Relaxed structures: Pm-3m ZrRu(110) on Cmcm Hf3AlN(010)

2 cells of ZrRu(110) on 1 of Hf3AlN(010), with [001] along [100]; the film is strained by +1.2% and −4.0% in the plane and +2.3% along its normal. The learned potential PET-MAD placed the film on the substrate, for up to three pairs of terminations. DFT then relaxed up to 6 Å on each side of the interface, with the rest of the substrate held and the rest of the film rigid, and the same atoms of each slab alone.

The interface (6 Al, 18 Hf, 6 N, 10 Ru and 10 Zr atoms), relaxed in r2SCAN+rVV10:
50
Lattice="3.2948 0 0 0 8.834 0 0 0 40.96" pbc="T T F"
Al 3.294 6.622 6.726
Al 1.644 2.212 6.972
Hf 1.645 4.839 8.25
Hf 1.644 8.41 8.246
Hf 3.293 2.208 9.248
N 3.291 4.433 9.684
N 3.293 8.813 9.679
Hf 0.001 6.625 10.219
Hf 1.646 0.361 11.159
Hf 1.646 4.058 11.161
Al 1.647 6.625 12.506
Al 0 2.208 12.576
Hf 0 4.789 13.916
Hf 0 8.462 13.916
Hf 1.647 2.208 14.88
N 1.647 0 15.372
N 1.647 4.417 15.372
Hf 1.647 6.625 15.865
Hf 0 0.372 16.828
Hf 0 4.045 16.828
Al 1.648 2.209 18.216
Al 0.001 6.625 18.165
Hf 1.649 4.807 19.58
Hf 1.649 8.444 19.58
Hf 0.001 2.209 20.48
N 0.001 0.015 21.027
N 0.001 4.402 21.027
Hf 0.003 6.626 21.637
Hf 1.649 0.328 22.477
Hf 1.649 4.09 22.477
Zr 1.655 6.626 24.536
Zr 1.666 2.209 24.771
Ru 0.009 4.429 24.788
Ru 0.009 8.824 24.788
Ru 0.013 2.209 27.094
Zr 1.659 4.462 27.057
Ru 0.011 6.626 27.073
Zr 1.659 8.791 27.057
Ru 0.013 0.001 29.399
Zr 1.66 2.209 29.399
Ru 0.013 4.418 29.399
Zr 1.66 6.626 29.399
Zr 1.665 0.002 31.784
Ru 0.012 2.208 31.752
Zr 1.665 4.419 31.784
Ru 0.012 6.625 31.752
Ru 0.02 4.416 33.894
Ru 0.02 8.833 33.894
Zr 1.668 2.21 34.176
Zr 1.668 6.627 34.176

The strained slab of Pm-3m ZrRu(110) alone (10 Ru and 10 Zr atoms), relaxed in r2SCAN+rVV10:
20
Lattice="3.2948 0 0 0 8.834 0 0 0 23.04" pbc="T T F"
Zr 1.674 2.211 6.777
Zr 1.674 6.628 6.777
Ru 0.027 0.002 7.046
Ru 0.027 4.419 7.046
Zr 1.673 0.002 9.162
Ru 0.025 2.211 9.202
Zr 1.673 4.42 9.162
Ru 0.025 6.628 9.202
Ru 0.025 0.003 11.518
Zr 1.673 2.211 11.518
Ru 0.025 4.42 11.518
Zr 1.673 6.628 11.518
Zr 1.678 0.003 13.904
Ru 0.025 2.21 13.871
Zr 1.678 4.42 13.904
Ru 0.025 6.627 13.871
Ru 0.033 0.001 16.014
Ru 0.033 4.418 16.014
Zr 1.68 2.212 16.296
Zr 1.68 6.629 16.296

The interface (6 Al, 18 Hf, 6 N, 10 Ru and 10 Zr atoms), relaxed in r2SCAN+rVV10:
50
Lattice="3.2948 0 0 0 8.834 0 0 0 40.32" pbc="T T F"
Hf 0.001 4.98 6.705
Hf 0.001 8.271 6.708
Hf 1.648 2.208 7.519
N 1.647 4.468 8.07
N 1.648 8.783 8.073
Hf 1.651 6.625 8.704
Hf 0.002 0.398 9.519
Hf 0.001 4.018 9.514
Al 1.65 2.21 10.954
Al 0.004 6.624 10.951
Hf 1.647 4.789 12.29
Hf 1.647 8.462 12.29
Hf 0 2.208 13.253
N 0 0 13.745
N 0 4.417 13.745
Hf 0 6.625 14.238
Hf 1.647 0.372 15.201
Hf 1.647 4.045 15.201
Al 1.647 6.625 16.541
Al 0 2.208 16.612
Hf 0 4.773 17.949
Hf 0 8.479 17.949
Hf 1.647 2.209 18.943
N 1.647 0.003 19.41
N 1.647 4.415 19.41
Hf 1.647 6.627 19.826
Hf 0 0.36 20.888
Hf 0 4.06 20.888
Al 0 6.627 22.12
Al 1.647 2.211 22.221
Zr 1.647 4.55 23.972
Zr 1.647 8.707 23.973
Ru 3.294 2.212 24.111
Ru 3.294 6.629 24.498
Zr 1.647 2.212 26.421
Ru 3.294 0.034 26.495
Ru 3.294 4.39 26.495
Zr 1.646 6.629 26.568
Zr 1.647 0.004 28.824
Ru 3.294 2.212 28.824
Zr 1.647 4.42 28.824
Ru 3.294 6.629 28.824
Ru 3.294 0.002 31.177
Zr 1.652 2.213 31.209
Ru 3.294 4.419 31.177
Zr 1.652 6.63 31.209
Ru 0.007 2.21 33.319
Ru 0.007 6.627 33.319
Zr 1.654 0.004 33.602
Zr 1.654 4.421 33.602

The interface (6 Al, 18 Hf, 6 N, 10 Ru and 10 Zr atoms), relaxed in r2SCAN+rVV10:
50
Lattice="3.2948 0 0 0 8.834 0 0 0 40.96" pbc="T T F"
Al 0.001 6.626 6.584
Hf 1.644 4.839 8.121
Hf 1.645 8.414 8.122
Hf 3.291 2.208 9.11
N 3.292 4.44 9.567
N 3.293 8.807 9.57
Hf 0.001 6.624 10.081
Hf 1.646 0.366 11.02
Hf 1.647 4.05 11.017
Al 0 2.208 12.443
Al 1.647 6.625 12.372
Hf 0 4.789 13.783
Hf 0 8.462 13.783
Hf 1.647 2.208 14.746
N 1.647 0 15.239
N 1.647 4.417 15.239
Hf 1.647 6.625 15.731
Hf 0 0.372 16.695
Hf 0 4.045 16.695
Al 0 6.626 18.021
Al 1.647 2.21 18.106
Hf 1.647 4.814 19.462
Hf 1.647 8.442 19.462
Hf 3.294 2.211 20.383
N 3.294 4.477 20.889
N 3.294 8.78 20.889
Hf 3.294 6.629 21.52
Hf 1.647 0.266 22.398
Hf 1.647 4.16 22.399
Al 3.294 2.213 23.221
Zr 1.646 6.632 24.57
Ru 3.294 0.018 24.858
Ru 3.294 4.413 24.857
Zr 1.646 2.216 25.273
Zr 1.645 4.543 27.23
Ru 3.293 6.633 27.154
Zr 1.646 8.723 27.23
Ru 3.293 2.216 27.378
Ru 3.293 0.008 29.582
Zr 1.646 2.216 29.582
Ru 3.293 4.425 29.582
Zr 1.646 6.633 29.582
Ru 3.293 2.215 31.935
Ru 3.293 6.632 31.935
Zr 1.651 0.009 31.967
Zr 1.651 4.426 31.967
Ru 0.006 0.006 34.077
Ru 0.006 4.423 34.077
Zr 1.653 2.217 34.36
Zr 1.653 6.634 34.36
